Relaxed surfaces of Mg4Ir7Ge6 (Im-3m)

Miller indices refer to the conventional cell with roughly a = 8.1 Å. A slab's termination, or an adsorbate's site, needn't be the most stable one. Unless it was free, the lattice is the bulk crystal's, which may come from another functional.

A (100) slab (18 Ge, 21 Ir and 12 Mg atoms), relaxed in r2SCAN with the first 24 atoms held:
51
Lattice="8.094 0 0 0 8.094 0 0 0 25.9792" pbc="T T F"
Ge 0 0 10.725
Ir 4.047 0 11.207
Mg 2.023 2.023 11.207
Mg 6.07 2.023 11.207
Ir 0 4.047 11.207
Mg 2.023 6.07 11.207
Mg 6.07 6.07 11.207
Ge 4.047 4.047 11.689
Ir 0 0 13.23
Ge 2.505 0 13.23
Ge 5.589 0 13.23
Ir 4.047 2.023 13.23
Ge 0 2.505 13.23
Ir 2.023 4.047 13.23
Ir 6.07 4.047 13.23
Ge 0 5.589 13.23
Ir 4.047 6.07 13.23
Ge 4.047 4.047 14.772
Ir 4.047 0 15.254
Mg 2.023 2.023 15.254
Mg 6.07 2.023 15.254
Ir 0 4.047 15.254
Mg 2.023 6.07 15.254
Mg 6.07 6.07 15.254
Ir 4.047 0 7.273
Mg 1.968 1.968 7.268
Mg 6.126 1.968 7.268
Ir 0 4.047 7.273
Mg 1.968 6.126 7.268
Mg 6.126 6.126 7.268
Ge 0 0 7.496
Ir 1.999 0 9.205
Ir 6.095 0 9.205
Ge 4.047 1.55 9.203
Ir 0 1.999 9.205
Ge 1.55 4.047 9.203
Ir 4.047 4.047 9.193
Ge 6.544 4.047 9.203
Ir 0 6.095 9.205
Ge 4.047 6.544 9.203
Ge 0 0 15.772
Ir 4.047 4.047 17.143
Ir 2.108 0 17.259
Ir 5.986 0 17.259
Ge 4.047 1.553 17.327
Ir 0 2.108 17.259
Ge 1.553 4.047 17.327
Ge 6.541 4.047 17.327
Ir 0 5.986 17.259
Ge 4.047 6.541 17.327
Ge 0 0 18.531

A (211) slab (24 Ge, 28 Ir and 16 Mg atoms), relaxed in r2SCAN:
68
Lattice="7.0096 0 0 0 11.4466 0 0 0 27.5374" pbc="T T F"
Mg 3.59 3.007 7.449
Ge 4.135 5.841 7.56
Ge 6.193 1.863 7.823
Ge 6.074 9.581 7.934
Ir 5.973 4.263 8.116
Ir 6.112 7.181 8.288
Mg 1.355 5.575 8.37
Ir 4.85 0.034 8.83
Ir 1.194 2.798 8.759
Ir 1.143 8.525 8.884
Mg 1.102 11.433 8.882
Ir 3.369 7.211 9.46
Ir 3.513 4.381 9.695
Ge 3.285 9.728 9.732
Ge 3.251 1.73 9.841
Ge 5.618 5.681 10.11
Mg 5.824 2.843 10.526
Mg 5.837 8.555 10.603
Ge 6.149 11.443 10.904
Ge 1.468 3.988 11.053
Ge 1.471 7.436 11.125
Ir 1.174 1.457 11.266
Ir 1.208 10.016 11.266
Ir 3.515 8.554 12.04
Ir 3.51 2.85 12.108
Mg 3.56 5.725 12.138
Ir 6.999 5.714 12.148
Mg 3.503 11.427 12.144
Ir 5.864 1.441 12.945
Ir 5.849 10.012 12.945
Ge 5.57 3.927 13.187
Ge 5.56 7.495 13.164
Ge 0.895 11.441 13.361
Mg 1.168 2.879 13.754
Mg 1.169 8.602 13.783
Ge 1.442 5.718 14.177
Ge 3.786 1.772 14.373
Ge 3.776 9.65 14.351
Ir 3.498 4.288 14.593
Ir 3.482 7.164 14.592
Mg 5.787 0.001 15.399
Mg 5.843 5.704 15.394
Ir 5.836 8.573 15.429
Ir 2.347 11.437 15.389
Ir 5.832 2.83 15.498
Ir 1.129 4.292 16.272
Ir 1.163 7.18 16.271
Ge 0.865 1.713 16.413
Ge 0.869 9.711 16.485
Ge 3.197 5.719 16.634
Mg 3.509 2.832 16.934
Mg 3.522 8.567 17.011
Ge 3.728 11.405 17.427
Ge 6.095 7.454 17.696
Ge 6.061 4.005 17.805
Ir 5.833 10.105 17.843
Ir 5.977 1.488 18.077
Ir 1.194 2.802 18.654
Mg 1.234 5.71 18.656
Ir 4.496 5.757 18.707
Ir 1.142 8.521 18.779
Ir 3.234 1.457 19.249
Mg 0.981 11.298 19.168
Ir 3.373 9.987 19.421
Ge 3.272 3.858 19.604
Ge 3.153 7.586 19.714
Ge 5.211 0.117 19.977
Mg 5.756 8.731 20.088

A (332) slab (36 Ge, 42 Ir and 24 Mg atoms), relaxed in r2SCAN:
102
Lattice="11.4466 0 0 0 13.4224 0 0 0 25.0848" pbc="T T F"
Ge 11.441 5.015 7.351
Mg 8.509 5.299 7.625
Mg 11.429 0.362 7.766
Ir 10.082 2.984 7.91
Ge 7.522 2.723 8.024
Ir 1.147 2.903 7.979
Ge 3.701 2.81 8.09
Ir 2.784 0.547 8.263
Ir 8.671 0.538 8.326
Mg 5.691 0.562 8.388
Ge 3.827 11.788 8.372
Ge 7.626 11.774 8.403
Ir 11.424 7.183 8.476
Ir 1.466 11.617 8.757
Ir 9.987 11.59 8.755
Ge 5.78 8.659 8.925
Ge 0.026 9.585 9.119
Mg 2.896 9.205 9.21
Mg 8.651 9.162 9.172
Ir 7.169 6.8 9.448
Mg 5.739 4.333 9.593
Ir 4.404 6.831 9.601
Ge 1.934 6.508 9.691
Ir 5.714 10.994 9.75
Ir 2.933 4.266 9.914
Ge 9.601 6.512 9.862
Ir 8.554 4.186 10.019
Ge 1.764 1.914 10.102
Ge 9.698 1.926 10.108
Mg 0.025 4.307 10.082
Ir 4.299 1.806 10.39
Ir 7.146 1.792 10.404
Ge 0.007 12.395 10.579
Mg 2.86 12.819 10.88
Mg 8.612 12.82 10.892
Ge 5.73 13.185 11.078
Ir 1.399 10.348 11.262
Ir 10.052 10.365 11.274
Mg 0.034 7.9 11.458
Ge 7.462 10.241 11.534
Ge 3.987 10.258 11.566
Ir 0.007 1.179 11.719
Ge 3.982 5.591 11.747
Ge 7.476 5.613 11.732
Ir 2.858 7.919 11.692
Ir 8.546 7.922 11.701
Mg 5.723 7.908 11.758
Ir 1.48 5.516 12.097
Ir 10.011 5.503 12.112
Ge 5.724 2.635 12.291
Mg 2.854 3.056 12.503
Mg 8.578 3.045 12.582
Ge 0 3.466 12.793
Ir 4.288 0.599 12.972
Ir 7.203 0.585 12.988
Ge 9.705 0.51 13.338
Mg 0 11.615 13.327
Ge 1.752 0.488 13.353
Ir 5.731 4.922 13.366
Ir 2.823 11.602 13.384
Ir 8.581 11.604 13.393
Ge 9.71 9.265 13.518
Ge 1.739 9.282 13.551
Mg 5.757 11.623 13.627
Ir 4.328 9.158 13.811
Ir 7.122 9.175 13.823
Ge 0.007 6.339 14.007
Mg 2.889 6.704 14.193
Mg 8.583 6.705 14.205
Ge 5.73 7.129 14.506
Ir 1.422 4.309 14.68
Ir 10.022 4.295 14.694
Mg 5.749 1.794 15.003
Ge 3.975 4.175 14.977
Ge 7.487 4.187 14.983
Ir 2.83 1.915 15.066
Ir 8.657 1.835 15.171
Ge 3.878 13.011 15.223
Ir 11.437 8.53 15.334
Ge 7.657 13.015 15.394
Mg 0.016 1.768 15.491
Ir 10.127 12.693 15.484
Ir 1.446 12.724 15.637
Mg 8.62 10.319 15.875
Mg 2.928 10.362 15.913
Ge 5.75 9.938 15.966
Ge 0.057 10.864 16.159
Ir 4.263 7.933 16.33
Ir 7.189 7.907 16.328
Ir 5.701 12.341 16.609
Mg 11.415 5.54 16.697
Ge 1.903 7.749 16.682
Ge 9.551 7.736 16.712
Ir 2.947 5.563 16.758
Ir 8.508 5.554 16.822
Ge 9.425 3.291 16.995
Ir 6.871 3.198 17.106
Ge 1.799 3.378 17.061
Ir 4.359 3.117 17.174
Mg 5.706 5.739 17.318
Mg 2.786 0.802 17.46
Ge 5.717 1.086 17.733

A (110) slab (12 Ge, 14 Ir and 8 Mg atoms), relaxed in r2SCAN with the first 15 atoms held:
34
Lattice="7.0096 0 0 -2.3365 6.6087 0 0 0 24.3358" pbc="T T F"
Ir 5.841 0.826 10.022
Ir -1.168 5.783 10.022
Mg 3.505 0 11.452
Ge 0.89 1.259 11.452
Mg -1.168 3.304 11.452
Ir 2.337 3.304 11.452
Ge 3.783 5.35 11.452
Ir 5.841 0.826 12.883
Ir -1.168 5.783 12.883
Ge 3.783 2.282 13.224
Ge 0.89 4.327 13.224
Ir 3.505 0 14.314
Mg 1.168 1.652 14.314
Ir -1.168 3.304 14.314
Mg 3.505 4.957 14.314
Ge 5.569 1.019 7.417
Ge -0.896 5.59 7.417
Ir 3.342 2.594 7.532
Ir 1.331 4.015 7.532
Ir 3.505 0 8.295
Ir -1.168 3.304 8.295
Mg 1.072 1.516 8.553
Mg 3.601 5.093 8.553
Ge 3.823 2.253 9.786
Ge 0.85 4.355 9.786
Ge 5.538 1.041 15.377
Ge -0.865 5.568 15.377
Ir 3.532 2.459 15.914
Ir 1.141 4.15 15.914
Ir 0 0 16.979
Mg 3.505 0 17.044
Mg -1.168 3.304 17.044
Ge 1.406 1.988 17.098
Ge 3.267 4.621 17.098

A (211) slab (24 Ge, 28 Ir and 16 Mg atoms), relaxed in r2SCAN with the first 24 atoms held:
68
Lattice="7.0096 0 0 0 11.4466 0 0 0 27.144" pbc="T T F"
Ir 3.505 4.292 11.29
Ir 3.505 7.154 11.29
Ir 2.337 0 12.117
Mg 5.841 0 12.117
Ir 5.841 2.862 12.117
Mg 5.841 5.723 12.117
Ir 5.841 8.585 12.117
Ir 1.168 4.292 12.943
Ir 1.168 7.154 12.943
Ge 0.89 1.772 13.139
Ge 0.89 9.675 13.139
Ge 3.227 5.723 13.375
Mg 3.505 2.862 13.769
Mg 3.505 8.585 13.769
Ge 3.783 0 14.162
Ge 6.12 3.952 14.398
Ge 6.12 7.495 14.398
Ir 5.841 1.431 14.595
Ir 5.841 10.016 14.595
Mg 1.168 0 15.421
Ir 1.168 2.862 15.421
Mg 1.168 5.723 15.421
Ir 4.673 5.723 15.421
Ir 1.168 8.585 15.421
Mg 5.94 2.757 7.444
Mg 5.94 8.69 7.444
Ge 6.479 0 7.47
Ge 1.528 3.913 7.859
Ge 1.528 7.533 7.859
Ir 1.316 1.523 8.182
Ir 1.316 9.924 8.182
Mg 3.666 0 8.391
Ir 3.547 2.955 8.754
Ir 0.114 5.723 8.824
Ir 3.547 8.492 8.754
Mg 3.531 5.723 8.863
Ir 5.829 1.37 9.671
Ir 5.829 10.077 9.671
Ge 5.589 3.993 9.864
Ge 5.589 7.453 9.864
Ge 0.978 0 10.068
Mg 1.154 2.861 10.549
Mg 1.154 8.585 10.549
Ge 1.464 5.723 10.877
Ge 3.793 1.749 11.047
Ge 3.793 9.698 11.047
Ir 3.459 1.418 16.253
Ir 3.459 10.029 16.253
Ge 3.177 3.986 16.424
Ge 3.177 7.46 16.424
Ge 5.546 0 16.626
Mg 5.862 2.862 16.962
Mg 5.862 8.584 16.962
Ge 6.133 5.723 17.402
Ge 1.424 1.756 17.824
Ge 1.424 9.69 17.824
Ir 1.204 4.248 17.985
Ir 1.204 7.199 17.985
Mg 3.629 0 18.631
Ir 3.624 2.892 18.625
Ir 3.624 8.555 18.625
Ir 6.821 0 18.704
Mg 3.273 5.723 19.041
Ir 5.598 4.339 19.357
Ir 5.598 7.108 19.357
Ge 5.657 1.916 19.648
Ge 5.657 9.531 19.648
Ge 0.592 5.723 19.876

A (321) slab (30 Ge, 35 Ir and 20 Mg atoms), relaxed in r2SCAN with the first 33 atoms held:
85
Lattice="7.0096 0 0 -2.3365 17.485 0 0 0 25.9601" pbc="T T F"
Ge 6.12 0.684 10.971
Ir 1.168 9.055 11.1
Ir -1.168 13.426 11.1
Ge 3.783 4.609 11.486
Ir 5.841 3.122 11.641
Mg 3.505 7.494 11.641
Ir 1.168 11.865 11.641
Mg -1.168 16.236 11.641
Ir 2.337 16.236 11.641
Ge 3.227 10.378 11.795
Ir 1.168 1.561 12.182
Ir 5.841 5.932 12.182
Ge 0.89 14.303 12.31
Ge -0.89 8.445 12.465
Mg 1.168 4.371 12.723
Mg 3.505 13.114 12.723
Ge 3.227 0.297 12.98
Ge -0.89 11.924 13.135
Ir 3.505 2.81 13.263
Ir 1.168 7.181 13.263
Ge 3.783 15.85 13.65
Mg 5.841 1.249 13.804
Ir 3.505 5.62 13.804
Mg 1.168 9.991 13.804
Ir 4.673 9.991 13.804
Ir -1.168 14.363 13.804
Ge 5.563 4.133 13.959
Ir 1.168 12.802 14.345
Ir -1.168 17.173 14.345
Ge 3.227 8.059 14.474
Ge 1.446 2.2 14.628
Mg 5.841 6.869 14.886
Mg 1.168 15.612 14.886
Ge -0.597 17.204 7.196
Ir 1.406 15.637 7.637
Ir 3.723 0.885 8.018
Ir 3.442 14.375 8.142
Mg 3.751 17.073 8.078
Ge 3.686 3.285 8.232
Ge -1.529 12.78 8.621
Ir -1.074 15.206 8.628
Mg 1.188 8.092 8.651
Ge 3.823 6.96 8.838
Ir 5.736 2.236 9.023
Ge 1.546 10.789 9.256
Mg 1.097 13.54 9.403
Ir 1.171 0.568 9.468
Ir 2.446 4.978 9.478
Mg 5.8 4.963 9.527
Ir 3.572 9.247 9.602
Ge 0.919 16.627 9.728
Ir 3.515 12.119 9.902
Ge 0.908 3.029 10.021
Ir 5.815 7.701 9.962
Mg -1.1 10.55 10.359
Ge 3.791 14.673 10.426
Mg 3.473 1.865 10.653
Ge 0.9 6.479 10.818
Ge 3.202 11.482 15.114
Ge 1.433 5.643 15.271
Ir 3.444 14.05 15.366
Ir 3.491 1.013 15.567
Ge -0.95 9.578 15.804
Mg 3.516 3.755 15.931
Ir 1.179 8.186 15.928
Mg -1.154 12.511 15.864
Ir -0.099 3.755 15.966
Ge -1.495 15.374 16.056
Ir 3.535 16.876 16.144
Ge 5.606 1.775 16.539
Ir 3.499 6.452 16.527
Ir 1.269 10.913 16.618
Ge 1.405 13.398 16.831
Mg 1.194 0.552 16.92
Ge 5.51 5.352 17.292
Mg 3.361 9.147 17.4
Ge 1.399 16.822 17.389
Ir 5.728 7.759 17.474
Ir 3.532 12.147 17.482
Mg 1.098 6.401 17.859
Ir -1.431 10.73 17.884
Ir -0.076 14.949 17.923
Mg 3.53 14.864 17.959
Ge 0.52 9.238 18.255
Ge -1.415 13.053 18.663

A (111) slab (30 Ge, 35 Ir and 20 Mg atoms), relaxed in r2SCAN with the first 31 atoms held:
85
Lattice="11.4466 0 0 5.7233 9.9131 0 0 0 25.1126" pbc="T T F"
Ir 0 0 10.943
Ge 5.723 1.259 11.833
Ge 3.952 4.327 11.833
Ge 7.495 4.327 11.833
Mg 2.862 1.652 12.111
Mg 8.585 1.652 12.111
Ir 10.016 4.13 12.111
Ir 12.877 4.13 12.111
Mg 5.723 6.609 12.111
Ir 8.585 6.609 12.111
Mg 11.447 6.609 12.111
Ir 14.308 6.609 12.111
Ir 10.016 9.087 12.111
Ir 12.877 9.087 12.111
Ge 11.447 2.046 12.389
Ge 7.495 8.89 12.389
Ge 15.398 8.89 12.389
Ir 5.723 3.304 13.28
Ge 11.447 4.563 14.17
Ge 9.675 7.632 14.17
Ge 13.218 7.632 14.17
Mg 0 0 14.448
Ir 2.862 0 14.448
Mg 5.723 0 14.448
Ir 8.585 0 14.448
Ir 1.431 2.478 14.448
Ir 10.016 2.478 14.448
Mg 2.862 4.957 14.448
Mg 8.585 4.957 14.448
Ir 4.292 7.435 14.448
Ir 7.154 7.435 14.448
Mg 0 0 7.03
Ge 11.447 4.461 7.205
Ge 9.587 7.683 7.205
Ge 13.307 7.683 7.205
Ir 10.084 2.505 7.498
Ir 12.809 2.505 7.498
Ir 7.211 7.481 7.498
Ir 15.682 7.481 7.498
Ir 8.574 9.841 7.498
Ir 14.32 9.841 7.498
Mg 8.594 4.962 7.568
Mg 14.299 4.962 7.568
Mg 11.447 9.903 7.568
Ge 3.815 2.203 7.679
Ge 7.632 2.203 7.679
Ge 5.723 5.508 7.679
Ir 11.447 6.609 8.419
Ge 1.751 1.011 9.466
Ge 9.696 1.011 9.466
Ge 5.723 7.891 9.466
Mg 5.723 3.304 9.706
Ir 4.287 0.826 9.794
Ir 7.16 0.826 9.794
Ir 2.859 3.3 9.794
Ir 8.588 3.3 9.794
Mg 11.447 3.286 9.842
Ir 4.295 5.788 9.794
Ir 7.152 5.788 9.794
Mg 8.569 8.27 9.842
Mg 14.324 8.27 9.842
Ge 9.695 5.598 10.043
Ge 13.198 5.598 10.043
Ge 11.447 8.631 10.043
Ge 3.976 2.296 14.738
Ge 7.47 2.296 14.738
Ge 5.723 5.322 14.738
Ir 11.447 6.609 15.796
Ge 1.852 1.069 16.561
Ge 9.594 1.069 16.561
Ge 5.723 7.774 16.561
Ir 4.351 0.822 16.717
Ir 7.095 0.822 16.717
Mg 11.447 3.316 16.687
Ir 2.887 3.357 16.717
Ir 8.559 3.357 16.717
Ir 4.259 5.734 16.717
Ir 7.187 5.734 16.717
Mg 8.595 8.255 16.687
Mg 14.298 8.255 16.687
Ge 9.576 5.529 17.029
Ge 13.317 5.529 17.029
Ge 11.447 8.769 17.029
Mg 5.723 3.304 17.172
Ir 0 0 17.578

A (411) slab (36 Ge, 42 Ir and 24 Mg atoms), relaxed in r2SCAN with the first 43 atoms held:
102
Lattice="11.4466 0 0 -5.7233 12.141 0 0 0 27.2201" pbc="T T F"
Ge 5.723 1.863 11.43
Ir -4.292 9.443 11.452
Ir 4.292 9.443 11.452
Ge -1.772 9.764 11.566
Ge 1.772 9.764 11.566
Mg 0 4.721 11.929
Ir 2.862 4.721 11.929
Mg 5.723 4.721 11.929
Ir 8.585 4.721 11.929
Ge -3.952 11.82 12.293
Ge 3.952 11.82 12.293
Ir 4.292 0 12.406
Ir 7.154 0 12.406
Ge 5.723 7.58 12.429
Ir 0 1.349 12.883
Mg -2.862 7.419 12.883
Mg 2.862 7.419 12.883
Ge 0 7.259 13.338
Ir 4.292 2.698 13.36
Ir 7.154 2.698 13.36
Ge 1.772 3.019 13.474
Ge 9.675 3.019 13.474
Ir -2.862 10.117 13.837
Mg 0 10.117 13.837
Ir 2.862 10.117 13.837
Mg 5.723 10.117 13.837
Ge 3.952 5.075 14.201
Ge 7.495 5.075 14.201
Ge 5.723 0.835 14.337
Ir -1.431 5.396 14.314
Ir 1.431 5.396 14.314
Mg 2.862 0.674 14.791
Mg 8.585 0.674 14.791
Ir 5.723 6.745 14.791
Ge 0 0.514 15.245
Ir -1.431 8.094 15.268
Ir 1.431 8.094 15.268
Ge -3.952 8.415 15.382
Ge 3.952 8.415 15.382
Mg 0 3.372 15.745
Ir 2.862 3.372 15.745
Mg 5.723 3.372 15.745
Ir 8.585 3.372 15.745
Mg 2.642 3.428 7.421
Ge -0.225 2.829 7.745
Mg 0.109 5.866 8.122
Ir 2.881 5.999 8.201
Mg 5.677 6.092 8.269
Ir -2.789 6.191 8.329
Ge 3.855 1.027 8.533
Ge 7.504 1.067 8.594
Ir 1.458 1.306 8.667
Ir 9.914 1.159 9.032
Ir 5.673 2.613 9.103
Mg -2.939 8.847 9.143
Mg 2.981 8.775 9.108
Ir -1.507 4.091 9.372
Ge 5.742 8.57 9.438
Ge 7.467 4.309 9.61
Ir 1.373 4.002 9.668
Ge 3.953 4.353 9.69
Mg 5.822 11.245 9.707
Ir 2.744 11.429 9.96
Ir -2.815 11.504 9.992
Mg -0.034 11.464 10.082
Ge 1.775 6.445 10.369
Ge -1.733 6.436 10.467
Ir 7.138 6.719 10.526
Ge 0.026 2.162 10.568
Ir 4.288 6.766 10.555
Mg 2.865 2.037 11.042
Mg 8.584 2.09 11.115
Ir 0.006 8.066 11.063
Ge -1.734 10.461 16.082
Ge 0.003 6.229 16.198
Ge 1.762 10.491 16.209
Ir -4.322 10.781 16.164
Ir 4.232 10.752 16.344
Ir 5.697 0.065 16.633
Mg -2.826 6.013 16.627
Mg 2.859 6.015 16.608
Ir 9.957 1.485 17.096
Ge 5.754 5.903 17.09
Ir 1.487 1.419 17.255
Ge 3.978 1.723 17.369
Ge 7.47 1.659 17.371
Ir 2.921 8.597 17.621
Mg 0.042 8.665 17.597
Ir -2.764 8.746 17.694
Mg 5.795 9.028 17.867
Ge 5.645 11.864 18.019
Ge -1.739 3.745 18.103
Ge 1.767 3.73 18.075
Ir 7.227 4.007 18.084
Ir 4.252 4.077 18.062
Mg -2.908 11.423 18.323
Ir 0.015 5.531 18.506
Ir 7.173 6.898 18.817
Ir 4.362 6.876 18.891
Ge 1.921 6.908 19.148
Ge -1.84 7.029 19.125
Ge 5.791 5.036 19.758
